Relaxed surfaces of MoN2Zr2 (P4/nmm)

Miller indices refer to the conventional cell with roughly a = 3.2 Å, c = 12.3 Å. A slab's termination, or an adsorbate's site, needn't be the most stable one. Unless it was free, the lattice is the bulk crystal's, which may come from another functional.

A (001) slab (2 Mo, 4 N and 4 Zr atoms), relaxed in PBEsol:
10
Lattice="3.2144 0 0 0 3.2144 0 0 0 24.9881" pbc="T T F"
N 0 1.607 7.49
Zr 1.607 0 7.634
N 1.607 0 9.701
Zr 0 1.607 9.852
Mo 1.607 0 11.804
Mo 0 1.607 13.184
Zr 1.607 0 15.136
N 0 1.607 15.287
Zr 0 1.607 17.354
N 1.607 0 17.498
